Relaxed structures from a DFT study of Ru(Me-amd)(CO)2 adsorbed on Al-terminated RuAl(100)

They can include metastable forms and reference structures, such as a clean host or a free molecule. Learned potentials proposed many of the starting structures, and made any amorphous part.

A slab (Al72C6H9N2O2Ru55), relaxed in rev-vdW-DF2 with the first 72 atoms held:
146
Lattice="12.6974 0 0 0 12.6974 0 0 0 27.5" pbc="T T F"
Al 0 0 6
Al 4.233 0 6
Al 8.465 0 6
Al 2.116 2.116 6
Al 6.349 2.116 6
Al 10.581 2.116 6
Al 0 4.233 6
Al 4.233 4.233 6
Al 8.465 4.233 6
Al 2.116 6.349 6
Al 6.349 6.349 6
Al 10.581 6.349 6
Al 0 8.465 6
Al 4.233 8.465 6
Al 8.465 8.465 6
Al 2.116 10.581 6
Al 6.349 10.581 6
Al 10.581 10.581 6
Ru 2.116 0 7.496
Ru 6.349 0 7.496
Ru 10.581 0 7.496
Ru 0 2.116 7.496
Ru 4.233 2.116 7.496
Ru 8.465 2.116 7.496
Ru 2.116 4.233 7.496
Ru 6.349 4.233 7.496
Ru 10.581 4.233 7.496
Ru 0 6.349 7.496
Ru 4.233 6.349 7.496
Ru 8.465 6.349 7.496
Ru 2.116 8.465 7.496
Ru 6.349 8.465 7.496
Ru 10.581 8.465 7.496
Ru 0 10.581 7.496
Ru 4.233 10.581 7.496
Ru 8.465 10.581 7.496
Al 0 0 8.993
Al 4.233 0 8.993
Al 8.465 0 8.993
Al 2.116 2.116 8.993
Al 6.349 2.116 8.993
Al 10.581 2.116 8.993
Al 0 4.233 8.993
Al 4.233 4.233 8.993
Al 8.465 4.233 8.993
Al 2.116 6.349 8.993
Al 6.349 6.349 8.993
Al 10.581 6.349 8.993
Al 0 8.465 8.993
Al 4.233 8.465 8.993
Al 8.465 8.465 8.993
Al 2.116 10.581 8.993
Al 6.349 10.581 8.993
Al 10.581 10.581 8.993
Ru 2.116 0 10.489
Ru 6.349 0 10.489
Ru 10.581 0 10.489
Ru 0 2.116 10.489
Ru 4.233 2.116 10.489
Ru 8.465 2.116 10.489
Ru 2.116 4.233 10.489
Ru 6.349 4.233 10.489
Ru 10.581 4.233 10.489
Ru 0 6.349 10.489
Ru 4.233 6.349 10.489
Ru 8.465 6.349 10.489
Ru 2.116 8.465 10.489
Ru 6.349 8.465 10.489
Ru 10.581 8.465 10.489
Ru 0 10.581 10.489
Ru 4.233 10.581 10.489
Ru 8.465 10.581 10.489
Al 4.227 0.007 11.948
Al 8.467 0.003 11.949
Al 6.351 2.118 11.949
Al 6.356 10.576 11.948
Al 0.005 0.015 11.961
Al 2.114 2.092 11.956
Al 10.589 2.123 11.96
Al 4.233 4.24 11.955
Al 8.472 4.24 11.96
Al 12.689 4.247 11.976
Al 2.111 6.335 11.964
Al 10.596 6.34 11.976
Al 6.364 6.354 11.962
Al 4.217 8.464 11.961
Al 8.44 8.462 11.956
Al 12.684 8.459 11.964
Al 2.116 10.566 11.961
Al 10.589 10.582 11.955
Ru 6.351 0.002 13.522
Ru 10.583 0.007 13.523
Ru 4.242 2.109 13.52
Ru 8.466 2.117 13.521
Ru 2.102 4.194 13.499
Ru 6.355 4.235 13.523
Ru 10.592 4.244 13.537
Ru 4.251 6.383 13.534
Ru 2.06 8.408 13.531
Ru 10.543 8.451 13.499
Ru 0.034 10.6 13.534
Ru 4.235 10.583 13.485
Ru 8.458 10.591 13.52
Ru 0.004 2.141 13.561
Ru 0.012 6.361 13.552
Ru 8.49 6.353 13.561
Ru 6.314 8.471 13.559
Ru 2.122 12.662 13.559
Al 4.226 4.239 14.744
Al 10.588 10.575 14.744
Al 8.469 0.003 14.772
Al 12.696 0.012 14.784
Al 2.13 2.096 14.761
Al 6.352 2.12 14.772
Al 10.581 2.137 14.775
Al 8.486 4.232 14.775
Al 2.21 6.206 14.826
Al 6.361 6.347 14.784
Al 8.445 8.478 14.761
Al 12.555 8.559 14.826
Al 6.332 10.591 14.773
Al 4.242 12.68 14.773
Al 12.687 4.294 14.926
Al 10.643 6.338 14.926
Al 4.173 8.536 14.879
Al 2.188 10.522 14.879
C 1.838 8.186 15.622
O 2.725 9.074 16.251
Ru 0.57 6.918 16.507
N 12.655 4.646 16.904
N 10.995 6.307 16.904
H 1.748 3.592 17.105
H 9.947 8.101 17.102
C 11.753 5.404 17.59
C 0.863 3.821 17.717
C 10.174 7.217 17.717
H 0.389 2.866 18.003
H 9.218 6.747 18.005
C 1.167 7.515 18.178
H 1.21 4.351 18.616
H 10.707 7.565 18.613
C 11.515 5.162 19.061
O 1.577 7.926 19.189
H 11.696 4.108 19.303
H 10.479 5.398 19.324
H 12.173 5.772 19.697

A slab (Al72C6H9N2O2Ru55), relaxed in rev-vdW-DF2 with the first 72 atoms held:
146
Lattice="12.6974 0 0 0 12.6974 0 0 0 27.5" pbc="T T F"
Al 0 0 6
Al 4.233 0 6
Al 8.465 0 6
Al 2.116 2.116 6
Al 6.349 2.116 6
Al 10.581 2.116 6
Al 0 4.233 6
Al 4.233 4.233 6
Al 8.465 4.233 6
Al 2.116 6.349 6
Al 6.349 6.349 6
Al 10.581 6.349 6
Al 0 8.465 6
Al 4.233 8.465 6
Al 8.465 8.465 6
Al 2.116 10.581 6
Al 6.349 10.581 6
Al 10.581 10.581 6
Ru 2.116 0 7.496
Ru 6.349 0 7.496
Ru 10.581 0 7.496
Ru 0 2.116 7.496
Ru 4.233 2.116 7.496
Ru 8.465 2.116 7.496
Ru 2.116 4.233 7.496
Ru 6.349 4.233 7.496
Ru 10.581 4.233 7.496
Ru 0 6.349 7.496
Ru 4.233 6.349 7.496
Ru 8.465 6.349 7.496
Ru 2.116 8.465 7.496
Ru 6.349 8.465 7.496
Ru 10.581 8.465 7.496
Ru 0 10.581 7.496
Ru 4.233 10.581 7.496
Ru 8.465 10.581 7.496
Al 0 0 8.993
Al 4.233 0 8.993
Al 8.465 0 8.993
Al 2.116 2.116 8.993
Al 6.349 2.116 8.993
Al 10.581 2.116 8.993
Al 0 4.233 8.993
Al 4.233 4.233 8.993
Al 8.465 4.233 8.993
Al 2.116 6.349 8.993
Al 6.349 6.349 8.993
Al 10.581 6.349 8.993
Al 0 8.465 8.993
Al 4.233 8.465 8.993
Al 8.465 8.465 8.993
Al 2.116 10.581 8.993
Al 6.349 10.581 8.993
Al 10.581 10.581 8.993
Ru 2.116 0 10.489
Ru 6.349 0 10.489
Ru 10.581 0 10.489
Ru 0 2.116 10.489
Ru 4.233 2.116 10.489
Ru 8.465 2.116 10.489
Ru 2.116 4.233 10.489
Ru 6.349 4.233 10.489
Ru 10.581 4.233 10.489
Ru 0 6.349 10.489
Ru 4.233 6.349 10.489
Ru 8.465 6.349 10.489
Ru 2.116 8.465 10.489
Ru 6.349 8.465 10.489
Ru 10.581 8.465 10.489
Ru 0 10.581 10.489
Ru 4.233 10.581 10.489
Ru 8.465 10.581 10.489
Al -0.001 0.01 11.947
Al 10.571 10.582 11.947
Al 8.464 0.002 11.952
Al 2.117 2.119 11.958
Al 6.35 2.113 11.951
Al 10.579 2.117 11.952
Al 0.002 4.239 11.955
Al 4.228 4.229 11.952
Al 8.468 4.232 11.951
Al 2.115 6.36 11.976
Al 6.352 6.353 11.952
Al 10.592 6.352 11.961
Al 0.008 8.455 11.968
Al 4.221 8.466 11.976
Al 8.462 8.464 11.959
Al 2.127 10.573 11.968
Al 6.342 10.579 11.955
Al 4.229 12.687 11.961
Ru 6.347 0.003 13.521
Ru 10.576 0.005 13.526
Ru 4.234 2.11 13.531
Ru 8.465 2.116 13.538
Ru 12.695 2.116 13.522
Ru 2.119 4.245 13.537
Ru 6.355 4.226 13.51
Ru 10.578 4.234 13.521
Ru 8.472 6.348 13.531
Ru 4.23 6.351 13.51
Ru 6.336 8.462 13.537
Ru 10.588 8.47 13.536
Ru 8.465 10.583 13.522
Ru 12.689 10.59 13.468
Ru 2.111 12.69 13.536
Ru 0.026 6.358 13.551
Ru 2.114 8.467 13.567
Ru 4.223 10.555 13.551
Al 2.114 2.122 14.771
Al 6.346 2.116 14.776
Al 10.586 2.121 14.776
Al 4.241 4.244 14.757
Al 8.465 4.235 14.776
Al 12.695 4.234 14.753
Al 6.337 6.34 14.757
Al 10.605 6.353 14.773
Al 8.459 8.468 14.771
Al 12.696 8.497 14.833
Al 2.084 10.583 14.833
Al 6.347 10.584 14.753
Al 10.593 10.586 14.765
Al 4.228 12.673 14.773
Al 8.46 12.693 14.776
Al 12.692 12.685 14.765
Al 2.168 6.353 14.913
Al 4.228 8.414 14.913
Ru 1.776 8.805 16.832
N 2.275 6.634 16.877
N 3.946 8.306 16.877
H 0.5 5.54 17.071
H 5.055 10.073 17.073
C 0.05 8.729 17.548
C 3.176 7.404 17.628
C 1.85 10.53 17.551
C 1.391 5.766 17.676
C 4.817 9.185 17.678
H 1.894 4.816 17.919
H 5.761 8.674 17.93
O 11.708 8.702 18.079
O 1.874 11.569 18.081
H 1.047 6.258 18.598
H 4.322 9.536 18.596
H 4.445 6.213 18.851
C 3.633 6.954 18.985
H 2.833 6.474 19.555
H 4.026 7.777 19.587

A slab (Al72C6H9N2O2Ru55), relaxed in rev-vdW-DF2 with the first 72 atoms held:
146
Lattice="12.6974 0 0 0 12.6974 0 0 0 27.5" pbc="T T F"
Al 0 0 6
Al 4.233 0 6
Al 8.465 0 6
Al 2.116 2.116 6
Al 6.349 2.116 6
Al 10.581 2.116 6
Al 0 4.233 6
Al 4.233 4.233 6
Al 8.465 4.233 6
Al 2.116 6.349 6
Al 6.349 6.349 6
Al 10.581 6.349 6
Al 0 8.465 6
Al 4.233 8.465 6
Al 8.465 8.465 6
Al 2.116 10.581 6
Al 6.349 10.581 6
Al 10.581 10.581 6
Ru 2.116 0 7.496
Ru 6.349 0 7.496
Ru 10.581 0 7.496
Ru 0 2.116 7.496
Ru 4.233 2.116 7.496
Ru 8.465 2.116 7.496
Ru 2.116 4.233 7.496
Ru 6.349 4.233 7.496
Ru 10.581 4.233 7.496
Ru 0 6.349 7.496
Ru 4.233 6.349 7.496
Ru 8.465 6.349 7.496
Ru 2.116 8.465 7.496
Ru 6.349 8.465 7.496
Ru 10.581 8.465 7.496
Ru 0 10.581 7.496
Ru 4.233 10.581 7.496
Ru 8.465 10.581 7.496
Al 0 0 8.993
Al 4.233 0 8.993
Al 8.465 0 8.993
Al 2.116 2.116 8.993
Al 6.349 2.116 8.993
Al 10.581 2.116 8.993
Al 0 4.233 8.993
Al 4.233 4.233 8.993
Al 8.465 4.233 8.993
Al 2.116 6.349 8.993
Al 6.349 6.349 8.993
Al 10.581 6.349 8.993
Al 0 8.465 8.993
Al 4.233 8.465 8.993
Al 8.465 8.465 8.993
Al 2.116 10.581 8.993
Al 6.349 10.581 8.993
Al 10.581 10.581 8.993
Ru 2.116 0 10.489
Ru 6.349 0 10.489
Ru 10.581 0 10.489
Ru 0 2.116 10.489
Ru 4.233 2.116 10.489
Ru 8.465 2.116 10.489
Ru 2.116 4.233 10.489
Ru 6.349 4.233 10.489
Ru 10.581 4.233 10.489
Ru 0 6.349 10.489
Ru 4.233 6.349 10.489
Ru 8.465 6.349 10.489
Ru 2.116 8.465 10.489
Ru 6.349 8.465 10.489
Ru 10.581 8.465 10.489
Ru 0 10.581 10.489
Ru 4.233 10.581 10.489
Ru 8.465 10.581 10.489
Al 8.464 0.001 11.949
Al 2.114 2.103 11.936
Al 6.35 2.115 11.949
Al 4.238 4.235 11.949
Al 4.237 12.693 11.947
Al 12.69 0.013 11.951
Al 10.587 2.121 11.957
Al 8.47 4.24 11.957
Al 12.685 4.252 11.973
Al 10.597 6.346 11.979
Al 2.108 6.351 11.97
Al 6.367 6.355 11.961
Al 0.01 8.458 11.982
Al 4.209 8.469 11.977
Al 8.45 8.461 11.961
Al 2.118 10.557 11.952
Al 6.347 10.573 11.954
Al 10.582 10.576 11.954
Ru 2.116 0.008 13.489
Ru 10.578 0.003 13.524
Ru 4.241 2.107 13.525
Ru 8.464 2.114 13.518
Ru 2.101 4.179 13.474
Ru 6.358 4.229 13.52
Ru 10.588 4.244 13.527
Ru 4.252 6.365 13.508
Ru 10.567 8.449 13.523
Ru 0.007 10.592 13.524
Ru 4.229 10.574 13.523
Ru 8.455 10.587 13.517
Ru 6.348 12.696 13.525
Ru 12.696 2.142 13.554
Ru 0.011 6.366 13.557
Ru 8.492 6.351 13.558
Ru 2.095 8.411 13.627
Ru 6.314 8.467 13.571
Al 4.227 4.241 14.739
Al 2.124 10.625 14.748
Al 0.003 0.015 14.763
Al 8.465 0 14.773
Al 2.124 2.102 14.758
Al 6.352 2.116 14.771
Al 10.577 2.137 14.768
Al 8.486 4.23 14.772
Al 2.195 6.151 14.804
Al 6.354 6.339 14.779
Al 8.454 8.473 14.759
Al 6.338 10.59 14.784
Al 10.575 10.573 14.756
Al 4.226 12.681 14.766
Al 12.679 4.288 14.916
Al 10.643 6.332 14.934
Al 4.216 8.502 14.944
Al 12.609 8.559 14.885
C 1.998 8.045 15.758
O 3.045 8.552 16.435
Ru 0.573 6.868 16.523
N 12.611 4.585 16.892
N 10.958 6.256 16.909
H 1.697 3.517 17.093
H 9.908 8.047 17.123
C 11.709 5.342 17.581
C 0.808 3.745 17.701
C 10.133 7.156 17.728
H 0.327 2.79 17.975
H 9.176 6.683 18.009
C 1.134 7.402 18.225
H 1.155 4.262 18.607
H 10.662 7.495 18.631
C 11.468 5.083 19.048
H 11.624 4.021 19.274
H 10.439 5.34 19.32
O 1.512 7.765 19.266
H 12.144 5.666 19.691

A slab (Al72C6H9N2O2Ru55), relaxed in rev-vdW-DF2 with the first 72 atoms held:
146
Lattice="12.6974 0 0 0 12.6974 0 0 0 27.5" pbc="T T F"
Al 0 0 6
Al 4.233 0 6
Al 8.465 0 6
Al 2.116 2.116 6
Al 6.349 2.116 6
Al 10.581 2.116 6
Al 0 4.233 6
Al 4.233 4.233 6
Al 8.465 4.233 6
Al 2.116 6.349 6
Al 6.349 6.349 6
Al 10.581 6.349 6
Al 0 8.465 6
Al 4.233 8.465 6
Al 8.465 8.465 6
Al 2.116 10.581 6
Al 6.349 10.581 6
Al 10.581 10.581 6
Ru 2.116 0 7.496
Ru 6.349 0 7.496
Ru 10.581 0 7.496
Ru 0 2.116 7.496
Ru 4.233 2.116 7.496
Ru 8.465 2.116 7.496
Ru 2.116 4.233 7.496
Ru 6.349 4.233 7.496
Ru 10.581 4.233 7.496
Ru 0 6.349 7.496
Ru 4.233 6.349 7.496
Ru 8.465 6.349 7.496
Ru 2.116 8.465 7.496
Ru 6.349 8.465 7.496
Ru 10.581 8.465 7.496
Ru 0 10.581 7.496
Ru 4.233 10.581 7.496
Ru 8.465 10.581 7.496
Al 0 0 8.993
Al 4.233 0 8.993
Al 8.465 0 8.993
Al 2.116 2.116 8.993
Al 6.349 2.116 8.993
Al 10.581 2.116 8.993
Al 0 4.233 8.993
Al 4.233 4.233 8.993
Al 8.465 4.233 8.993
Al 2.116 6.349 8.993
Al 6.349 6.349 8.993
Al 10.581 6.349 8.993
Al 0 8.465 8.993
Al 4.233 8.465 8.993
Al 8.465 8.465 8.993
Al 2.116 10.581 8.993
Al 6.349 10.581 8.993
Al 10.581 10.581 8.993
Ru 2.116 0 10.489
Ru 6.349 0 10.489
Ru 10.581 0 10.489
Ru 0 2.116 10.489
Ru 4.233 2.116 10.489
Ru 8.465 2.116 10.489
Ru 2.116 4.233 10.489
Ru 6.349 4.233 10.489
Ru 10.581 4.233 10.489
Ru 0 6.349 10.489
Ru 4.233 6.349 10.489
Ru 8.465 6.349 10.489
Ru 2.116 8.465 10.489
Ru 6.349 8.465 10.489
Ru 10.581 8.465 10.489
Ru 0 10.581 10.489
Ru 4.233 10.581 10.489
Ru 8.465 10.581 10.489
Al 12.677 0.004 11.963
Al 2.126 2.115 11.975
Al 6.354 2.122 11.964
Al 10.59 2.108 11.966
Al 4.236 4.232 11.969
Al 8.463 4.232 11.954
Al 12.696 4.229 11.953
Al 6.344 6.345 11.958
Al 2.121 6.352 11.958
Al 10.583 6.351 11.95
Al 0.001 8.463 11.953
Al 4.229 8.46 11.965
Al 8.464 8.477 11.957
Al 2.119 10.575 11.954
Al 6.35 10.584 11.959
Al 10.577 10.588 11.959
Al 4.232 12.696 11.965
Al 8.466 12.693 11.973
Ru 2.115 0.003 13.486
Ru 6.349 0.028 13.504
Ru 4.266 2.109 13.47
Ru 8.454 2.097 13.514
Ru 2.122 4.223 13.489
Ru 6.344 4.216 13.519
Ru 10.59 4.236 13.515
Ru 0.002 6.349 13.532
Ru 8.469 6.358 13.527
Ru 2.112 8.461 13.535
Ru 6.345 8.463 13.517
Ru 10.581 8.465 13.527
Ru 0.001 10.579 13.521
Ru 4.226 10.6 13.54
Ru 10.543 0 13.57
Ru 0.026 2.116 13.555
Ru 4.23 6.318 13.562
Ru 8.46 10.611 13.555
Al 8.464 4.218 14.732
Al 10.571 2.124 14.767
Al 0.025 4.229 14.774
Al 2.118 6.321 14.783
Al 6.349 6.331 14.765
Al 10.582 6.346 14.775
Al 0.001 8.466 14.779
Al 4.232 8.464 14.769
Al 8.457 8.484 14.767
Al 2.117 10.601 14.775
Al 6.334 10.606 14.753
Al 10.586 10.58 14.771
Al 0.001 12.696 14.767
Al 4.235 0.032 14.885
Al 2.156 2.105 14.919
Al 4.22 4.163 14.9
Al 8.388 0.04 14.979
Al 6.376 2.125 14.979
Ru 4.03 2.064 16.474
N 8.015 0.098 16.916
N 6.804 2.111 16.91
H 6.456 4.177 16.994
H 9.086 11.001 17.052
C 3.476 0.536 17.43
C 3.383 3.557 17.422
C 7.365 1.069 17.569
C 6.752 3.372 17.68
C 8.529 11.678 17.715
O 2.856 4.411 18.036
H 7.745 3.618 18.099
O 3.025 12.347 18.057
H 7.721 11.082 18.174
H 6.012 3.357 18.493
H 9.212 12.014 18.511
C 7.273 1.013 19.073
H 7.045 12.69 19.407
H 8.227 1.303 19.544
H 6.486 1.672 19.45
